Relaxed structures from a DFT study of a free-standing (-101) film of 8 cation layers cut from monoclinic (P21/c) ZrO2; with 1 × (O replaced by 2 F) on each face per 35 Å² cell

They can include metastable forms, forms that only their symmetry keeps from distorting, and reference structures, such as a clean host or a free molecule. Many lattices were held, and may come from another functional. Learned potentials proposed many of the starting structures, and made any amorphous part.

A film (4 F, 30 O and 16 Zr atoms), relaxed in r2SCAN+rVV10:
50
Lattice="5.2336 0 0 0 6.7597 0 0 0 32.2" pbc="T T F"
F 2.46 2.639 6.982
F 1.868 4.918 8.223
Zr 2.501 2.773 8.875
O 1.415 0.924 9.089
O 3.897 1.249 9.259
Zr 2.788 6.238 9.502
O 3.721 4.28 9.738
O 0.996 3.127 10.248
Zr 0.218 1.16 10.75
O 1.329 5.898 10.973
Zr 5.022 4.389 11.341
O 3.992 6.352 11.259
O 4.269 2.49 11.871
O 1.694 1.316 12.246
Zr 2.396 6.148 12.874
O 1.335 4.159 12.992
O 3.886 4.618 13.214
Zr 2.824 2.644 13.345
O 3.529 0.706 13.964
O 0.9 6.334 14.249
Zr 0.207 4.38 14.833
O 1.267 2.396 14.984
O 3.952 2.872 15.208
Zr 5.012 0.893 15.378
O 4.32 5.7 15.968
O 1.703 4.576 16.232
Zr 2.395 2.624 16.821
O 1.335 0.645 16.992
O 3.884 1.121 17.215
Zr 2.823 5.896 17.367
O 3.517 3.943 17.949
O 0.912 2.811 18.235
Zr 0.208 0.873 18.854
O 1.269 5.658 18.985
O 3.952 6.118 19.208
Zr 5.013 4.129 19.325
O 4.311 2.202 19.953
O 1.651 1.027 20.33
O 1.376 3.925 20.941
Zr 2.406 5.888 20.859
O 3.946 4.379 21.227
Zr 2.836 2.357 21.449
O 3.616 0.39 21.949
O 1.107 5.996 22.464
Zr 0.172 4.039 22.698
O 1.281 2.268 22.94
O 4.032 2.593 23.111
Zr 5.119 0.743 23.325
F 4.485 5.36 23.977
F 5.078 0.881 25.218
